Relaxed surfaces of ScU4N5 (R-3m)

Miller indices refer to the conventional cell with roughly a = 3.4 Å, c = 41.8 Å. A slab's termination, or an adsorbate's site, needn't be the most stable one. Unless it was free, the lattice is the bulk crystal's, which may come from another functional.

A (1 0 -1 10) slab (25 N, 5 Sc and 20 U atoms), relaxed in r2SCAN:
50
Lattice="3.3612 0 0 0 17.406 0 0 0 25.2632" pbc="T T F"
N 0 0.222 7.818
U 1.681 1.961 7.77
N 0 3.788 7.755
U 1.681 5.552 7.766
N 0 7.368 7.789
U 1.681 9.141 7.809
N 0 10.926 8.005
N 0 14.145 8.028
U 1.681 15.824 7.955
Sc 1.681 12.552 8.104
N 1.681 1.885 10.09
N 1.681 5.43 10.1
N 1.681 9 10.131
U 0 3.671 10.182
U 0 7.227 10.214
N 1.681 12.561 10.238
U 0 0.127 10.277
U 0 10.779 10.315
Sc 0 14.157 10.328
N 1.681 15.743 10.279
U 1.681 1.742 12.589
N 0 3.535 12.556
U 1.681 5.307 12.605
N 0 7.08 12.632
N 0 14.198 12.588
Sc 1.681 15.783 12.632
U 1.681 8.854 12.658
N 0 10.625 12.707
U 1.681 12.419 12.675
N 0 17.369 12.676
Sc 0 0.004 14.935
U 0 3.382 14.949
N 1.681 1.599 15.025
U 0 6.933 15.049
U 0 14.034 14.986
N 1.681 15.823 14.984
N 1.681 5.161 15.132
U 0 10.49 15.082
N 1.681 8.731 15.164
N 1.681 12.276 15.174
N 0 0.015 17.236
Sc 1.681 1.608 17.159
N 0 3.235 17.258
U 1.681 15.742 17.308
N 0 13.938 17.446
U 1.681 5.02 17.455
N 0 6.792 17.475
U 1.681 8.609 17.497
N 0 10.372 17.508
U 1.681 12.199 17.493

A (1 0 -1 16) slab (30 N, 6 Sc and 24 U atoms), relaxed in r2SCAN:
60
Lattice="3.3612 0 0 0 21.2095 0 0 0 28.7415" pbc="T T F"
N 0 8.347 8.04
U 1.681 7.042 8.129
N 0 5.489 8.622
U 1.681 3.685 9.05
N 0 1.991 9.41
Sc 0 12.735 9.666
U 1.681 0.266 9.841
N 1.681 11.374 9.858
U 0 9.467 10.043
N 0 19.805 10.258
N 1.681 7.666 10.397
U 1.681 18.104 10.767
U 0 5.946 11.02
N 0 16.53 11.221
N 1.681 4.166 11.336
Sc 1.681 14.973 11.55
N 0 13.367 11.687
U 0 2.481 11.823
N 1.681 0.733 12.123
U 1.681 11.576 12.186
N 0 9.826 12.504
U 0 20.273 12.682
U 1.681 8.097 12.919
N 1.681 18.522 13.059
N 0 6.368 13.406
Sc 0 16.975 13.437
N 1.681 15.406 13.684
U 1.681 4.635 13.791
U 0 13.666 14.138
N 0 2.899 14.166
U 1.681 1.153 14.603
N 1.681 11.919 14.576
U 0 10.184 14.95
N 0 20.622 15.058
N 1.681 8.451 15.336
Sc 1.681 19.053 15.304
N 0 17.506 15.682
U 0 6.722 15.823
U 1.681 15.755 16.06
N 1.681 4.993 16.237
U 0 3.243 16.556
N 0 14.085 16.619
U 1.681 12.338 16.919
N 1.681 1.452 17.054
Sc 0 21.055 17.192
N 0 10.653 17.405
N 1.681 19.498 17.521
U 1.681 8.872 17.722
U 0 17.924 17.975
N 0 7.153 18.344
N 1.681 16.224 18.484
U 1.681 5.352 18.699
N 0 3.444 18.883
U 0 14.552 18.9
Sc 1.681 2.084 19.075
N 1.681 12.827 19.331
U 0 11.133 19.691
N 1.681 9.329 20.12
U 0 7.777 20.613
N 1.681 6.472 20.701

A (1 0 -1 13) slab (25 N, 5 Sc and 20 U atoms, net moment 2.2 μB), relaxed in r2SCAN with the first 19 atoms held:
50
Lattice="3.3612 0 0 -1.6806 19.1816 0 0 0 26.2697" pbc="T T F"
U 0 10.698 11.251
N 1.681 8.935 11.502
U 0 7.18 11.746
N 1.681 5.436 11.981
Sc 0 3.829 12.096
N 1.681 2.221 12.211
U 0 0.477 12.446
N 0 17.904 12.689
U 1.681 16.14 12.941
N 0 14.376 13.192
U 1.681 12.613 13.444
N 0 10.849 13.695
U 1.681 9.094 13.939
N 0 7.35 14.174
Sc 1.681 5.743 14.289
N 0 4.135 14.404
U 1.681 2.391 14.639
N 0 0.636 14.882
U 0 18.054 15.134
N -0.006 17.659 7.946
Sc 1.678 19.036 7.889
U 1.672 15.748 8.152
N -0.01 13.984 8.306
U 1.673 12.235 8.58
N -0.025 10.513 8.799
U 1.676 8.74 9.105
N -0.01 7.034 9.279
U 1.672 5.268 9.611
N 0.007 3.629 9.865
N 0.004 0.407 9.962
Sc 1.685 2.025 10.001
U -0.002 17.765 10.318
N 1.681 15.963 10.474
U -0.001 14.221 10.781
N 1.687 12.438 10.93
N 1.687 16.325 15.451
U 0.006 14.532 15.587
N 1.692 12.736 16.028
N 1.69 9.111 16.207
U 0.017 10.935 16.248
Sc 0.005 7.549 16.312
N 1.693 5.964 16.535
U 0.006 4.314 16.772
N 1.699 2.569 17.106
U -0.001 0.863 17.277
N -0.002 18.294 17.609
U 1.684 16.601 17.783
N 0.002 14.837 18.006
N -0.053 11.799 18.266
U 1.662 13.17 18.375

A (1 0 -1 13) slab (25 N, 5 Sc and 20 U atoms, net moment 2.3 μB), relaxed in r2SCAN with the first 19 atoms held:
50
Lattice="3.3612 0 0 -1.6806 19.1816 0 0 0 26.1334" pbc="T T F"
N 0 14.075 11.09
U 1.681 12.312 11.341
N 0 10.548 11.593
U 1.681 8.784 11.844
N 0 7.021 12.096
U 1.681 5.266 12.34
N 0 3.522 12.574
Sc 1.681 1.914 12.689
N 0 0.307 12.805
U 0 17.744 13.039
N 1.681 15.989 13.283
U 0 14.226 13.534
N 1.681 12.462 13.786
U 0 10.698 14.037
N 1.681 8.935 14.289
U 0 7.18 14.533
N 1.681 5.436 14.767
Sc 0 3.829 14.882
N 1.681 2.221 14.998
U 1.686 1.23 7.949
N 0.006 2.532 7.995
N 1.687 18.869 8.274
Sc 0.006 17.241 8.549
N 1.691 15.679 8.593
U 0.009 13.889 8.72
N 1.712 12.172 8.88
U 0.012 10.383 9.201
N 1.708 8.679 9.379
U 0.008 6.908 9.704
N 1.701 5.241 9.941
U 0.007 3.429 10.091
N 1.684 1.62 10.271
Sc 0.002 0.02 10.564
N 0.002 17.607 10.641
U 1.684 15.829 10.934
U 0 0.453 15.192
N 0.006 17.918 15.542
U 1.683 16.134 15.675
N 0.004 14.393 16.031
U 1.688 12.564 16.272
N 0.025 10.75 16.46
U 1.681 9.064 16.685
N 0.005 7.264 16.845
Sc 1.686 5.667 16.906
N 0.01 4.067 17.128
U 1.68 2.409 17.35
N -0.002 0.655 17.677
U 0 18.141 17.869
N 1.672 16.34 18.167
U -0.012 14.729 18.314

A (1 0 -1 16) slab (30 N, 6 Sc and 24 U atoms), relaxed in r2SCAN:
60
Lattice="3.3612 0 0 0 21.2095 0 0 0 27.0665" pbc="T T F"
N 0 4.85 7.949
U 1.681 3.538 8.01
U 0 15.767 8.11
N 0 1.963 8.491
N 1.681 14.242 8.523
U 1.681 0.185 8.953
Sc 0 12.675 8.95
N 1.681 11.134 9.156
U 0 9.401 9.421
N 0 19.781 9.359
N 1.681 7.746 9.772
U 1.681 18.051 9.832
U 0 5.925 9.969
N 1.681 4.133 10.301
N 0 16.273 10.319
Sc 1.681 14.754 10.77
U 0 2.405 10.884
N 0 13.182 11.023
N 1.681 0.629 11.216
U 1.681 11.47 11.501
N 0 9.702 11.752
U 0 20.137 11.783
U 1.681 7.99 12.159
N 1.681 18.416 12.222
N 0 6.26 12.453
Sc 0 16.871 12.577
U 1.681 4.541 12.825
N 1.681 15.315 12.92
N 0 2.793 13.213
U 0 13.584 13.42
U 1.681 1.04 13.646
N 1.681 11.831 13.854
N 0 20.518 14.147
U 0 10.083 14.242
Sc 1.681 18.962 14.489
N 1.681 8.364 14.614
N 0 17.418 14.845
U 0 6.634 14.908
N 1.681 4.922 15.315
U 1.681 15.697 15.284
U 0 3.154 15.566
N 0 13.994 15.851
N 1.681 1.442 16.044
U 1.681 12.219 16.183
Sc 0 21.079 16.297
N 1.681 19.56 16.748
N 0 10.491 16.766
U 1.681 8.699 17.097
U 0 17.783 17.235
N 0 6.878 17.295
U 1.681 5.223 17.645
N 1.681 16.052 17.708
N 0 3.489 17.91
Sc 1.681 1.949 18.116
U 0 14.439 18.113
N 0 0.382 18.544
N 1.681 12.661 18.576
U 1.681 20.067 18.957
N 1.681 9.774 19.118
U 0 11.086 19.057

A (1 0 -1 19) slab (30 N, 6 Sc and 24 U atoms, net moment 1.9 μB), relaxed in r2SCAN with the first 23 atoms held:
60
Lattice="3.3612 0 0 -1.6806 23.4244 0 0 0 25.9379" pbc="T T F"
U 1.681 13.463 10.981
N 1.681 20.81 11.045
Sc 0 4.582 11.302
N 0 11.778 11.558
U 0 19.125 11.622
N 1.681 3.025 11.716
U 1.681 10.1 12.126
N 1.681 17.44 12.199
U 0 1.355 12.273
N 0 8.43 12.683
U 0 15.754 12.777
N 0 23.101 12.841
Sc 1.681 6.873 13.097
N 1.681 14.069 13.354
U 1.681 21.416 13.418
N 0 5.316 13.511
U 0 12.391 13.922
N 0 19.731 13.995
U 1.681 3.646 14.068
N 1.681 10.721 14.479
N 0 1.968 14.636
U 1.681 18.045 14.573
Sc 0 9.164 14.893
Sc -1.675 23.351 7.9
U 0.019 14.444 8.143
N 0.008 21.991 8.179
N 0.003 6.635 8.35
U 1.683 5.347 8.53
N 1.695 12.908 8.563
U 1.679 20.229 8.759
N 0 3.93 9.16
N 0.007 18.623 9.249
U 0.002 11.197 9.251
Sc 1.681 2.341 9.623
N 0 0.825 9.848
N 1.691 9.624 9.771
U 1.686 16.881 9.782
U 0.004 7.868 10.267
N 0 15.135 10.347
U 0.002 22.536 10.53
N 1.682 6.123 10.756
U 1.678 0.264 15.157
N 0.001 16.37 15.304
N 1.679 7.621 15.435
U 1.681 14.622 15.808
N 1.679 22.055 15.818
U -0.004 5.881 15.923
N 0 12.826 16.161
N 1.668 4.124 16.412
U -0.001 20.351 16.379
Sc 1.681 11.382 16.516
U -0.005 2.553 16.935
N 1.685 18.59 16.902
N 0 9.835 17.058
N 1.668 0.871 17.596
U 0.001 17.136 17.55
U 1.678 8.38 17.669
N 1.681 15.844 17.734
N -0.003 7.088 17.844
U 1.662 22.753 18.017

A (01-18) slab (20 N, 4 Sc and 16 U atoms), relaxed in r2SCAN:
40
Lattice="3.3612 0 0 0 16.4035 0 0 0 25.3145" pbc="T T F"
U 0 2.054 7.89
N 0 10.083 8.256
U 1.681 5.199 8.379
N 1.681 13.297 8.68
N 0 0.175 9.014
Sc 0 8.151 9.047
U 1.681 11.076 9.118
N 1.681 3.008 9.28
U 0 14.219 9.645
N 0 6.026 9.901
N 1.681 8.757 10.336
U 1.681 0.82 10.468
N 0 11.918 10.719
U 0 3.838 10.918
N 1.681 14.939 11.26
Sc 1.681 6.724 11.412
U 0 9.669 11.836
N 0 1.618 12.002
U 1.681 12.767 12.348
N 1.681 4.7 12.473
N 0 7.444 12.842
U 0 15.781 12.966
N 1.681 10.526 13.312
U 1.681 2.475 13.478
Sc 0 5.42 13.902
N 0 13.609 14.055
U 1.681 8.306 14.396
N 1.681 0.227 14.595
U 0 11.324 14.846
N 0 3.387 14.979
N 1.681 6.118 15.413
U 1.681 14.329 15.669
N 0 9.137 16.034
U 0 1.069 16.196
Sc 1.681 3.993 16.267
N 1.681 11.97 16.3
N 0 15.251 16.635
U 0 6.945 16.935
N 1.681 2.062 17.058
U 1.681 10.09 17.424

A (0 1 -1 14) slab (25 N, 5 Sc and 20 U atoms), relaxed in r2SCAN:
50
Lattice="3.3612 0 0 0 19.8331 0 0 0 25.7855" pbc="T T F"
U 0 12.111 7.9
U 1.681 0.614 8.023
N 1.681 2.738 8.107
N 0 9.999 8.643
N 1.681 18.302 8.651
U 1.681 15.297 8.874
Sc 0 7.778 9.179
U 0 3.512 9.367
N 1.681 12.863 9.391
N 0 0.865 9.635
N 0 5.68 9.557
U 0 18.233 10.124
U 1.681 10.439 10.171
N 1.681 8.067 10.467
N 0 15.747 10.456
Sc 1.681 5.872 10.997
N 1.681 3.651 11.242
U 0 13.326 11.164
U 1.681 1.299 11.461
N 1.681 18.635 11.775
N 0 10.969 11.86
U 0 8.528 12.313
U 1.681 16.177 12.263
N 0 6.108 12.622
Sc 0 3.888 12.892
N 1.681 13.804 12.892
N 0 1.667 13.161
U 1.681 11.432 13.52
U 0 19.081 13.471
N 0 16.639 13.924
N 1.681 8.974 14.009
U 1.681 6.477 14.323
N 1.681 4.124 14.541
U 0 14.283 14.62
Sc 1.681 1.903 14.787
N 0 11.861 15.328
N 1.681 19.542 15.317
U 1.681 17.17 15.613
U 0 9.375 15.66
N 0 6.911 16.149
N 0 2.096 16.226
U 0 4.264 16.417
N 1.681 14.746 16.393
Sc 0 19.831 16.605
U 1.681 12.311 16.91
N 1.681 9.306 17.133
N 0 17.61 17.141
N 1.681 5.038 17.677
U 1.681 7.162 17.761
U 0 15.498 17.884

A (0 1 -1 11) slab (25 N, 5 Sc and 20 U atoms, net moment 0.1 μB), relaxed in r2SCAN with the first 19 atoms held:
50
Lattice="3.3612 0 0 1.6806 17.965 0 0 0 26.9514" pbc="T T F"
U 3.361 11.714 11.537
N 1.681 16.694 11.596
U 1.681 4.034 11.895
N 3.361 9.368 12.217
Sc 1.681 14.506 12.393
N 1.681 1.679 12.569
U 3.361 7.014 12.89
N 1.681 12.318 13.189
U 3.361 17.299 13.249
N 3.361 4.659 13.564
U 1.681 9.984 13.878
N 3.361 14.965 13.938
U 3.361 2.304 14.237
N 1.681 7.639 14.558
Sc 3.361 12.777 14.734
N 1.681 17.914 14.91
U 1.681 5.284 15.232
N 3.361 10.589 15.531
U 1.681 15.569 15.591
Sc 1.678 17.593 8.01
N 1.656 5.039 8.29
U 3.351 10.399 8.299
U 1.692 2.848 8.585
N 1.673 15.69 8.767
N 3.346 8.321 9.099
U 1.702 13.559 9.139
N 1.68 0.307 9.175
U 3.353 5.892 9.379
N 1.704 11.109 9.792
N 3.351 3.496 10.118
Sc 3.365 16.183 10.147
U 1.673 8.756 10.632
N 3.369 14.009 10.786
U 3.359 1.071 10.898
N 1.68 6.353 11.071
N 1.683 2.958 16.032
U 3.361 8.256 16.154
N 1.691 13.274 16.305
U 1.687 0.566 16.495
N 3.363 5.915 17.029
Sc 1.675 11.073 17.144
N 3.348 16.188 17.326
N 1.677 8.529 17.587
U 3.364 3.44 17.738
U 3.338 13.774 17.946
N 3.373 0.969 18.04
N 3.356 11.826 18.215
U 1.683 6.485 18.572
N 1.683 4.324 18.839
U 1.696 16.882 18.823

A (1 0 -1 22) slab (35 N, 7 Sc and 28 U atoms, net moment 4.6 μB), relaxed in r2SCAN with the first 27 atoms held:
70
Lattice="3.3612 0 0 0 25.778 0 0 0 26.6496" pbc="T T F"
U 1.681 20.152 11.229
U 0 0.067 11.474
N 1.681 12.84 11.646
U 1.681 5.753 11.729
N 0 18.511 11.922
Sc 0 11.315 12.167
N 1.681 24.204 12.167
N 0 4.118 12.412
U 1.681 16.877 12.605
N 1.681 9.79 12.689
U 0 22.563 12.861
U 1.681 2.477 13.106
N 0 15.25 13.277
U 0 8.163 13.361
N 1.681 20.922 13.554
N 0 0.836 13.799
Sc 1.681 13.725 13.799
N 1.681 6.529 14.044
U 0 19.287 14.237
N 0 12.2 14.321
U 1.681 24.973 14.492
U 0 4.888 14.737
N 1.681 17.661 14.909
U 1.681 10.574 14.993
N 0 23.332 15.186
N 1.681 3.247 15.431
Sc 0 16.136 15.431
U 0 9.676 7.87
U 1.681 15.311 8.096
N 0 2.064 8.169
U 0 20.962 8.33
U 1.681 0.79 8.447
N 1.681 8.215 8.46
N 0 13.83 8.654
N 1.681 19.483 8.894
Sc 0 6.685 9.076
N 0 25.167 9.181
U 1.681 12.146 9.323
N 1.681 5.245 9.52
U 0 17.78 9.576
U 1.681 23.435 9.835
U 0 3.437 9.989
N 0 10.44 10.009
N 1.681 16.096 10.265
N 0 21.758 10.507
N 1.681 1.703 10.623
Sc 1.681 8.978 10.62
U 0 14.485 11.007
N 0 7.439 11.071
N 0 8.984 15.826
U 1.681 21.638 15.822
N 1.681 14.655 16.069
U 0 1.525 16.158
U 1.681 7.284 16.398
N 0 19.973 16.619
U 0 12.968 16.66
N 1.681 25.569 16.801
Sc 1.681 18.483 16.947
N 0 5.521 17.018
N 1.681 11.233 17.289
U 0 24.032 17.427
N 0 16.934 17.528
U 1.681 4.123 17.728
N 0 2.853 18.003
U 0 9.838 18.034
N 1.681 22.321 18.13
N 1.681 8.556 18.295
U 1.681 15.572 18.256
N 0 14.292 18.52
Sc 0 20.985 18.505
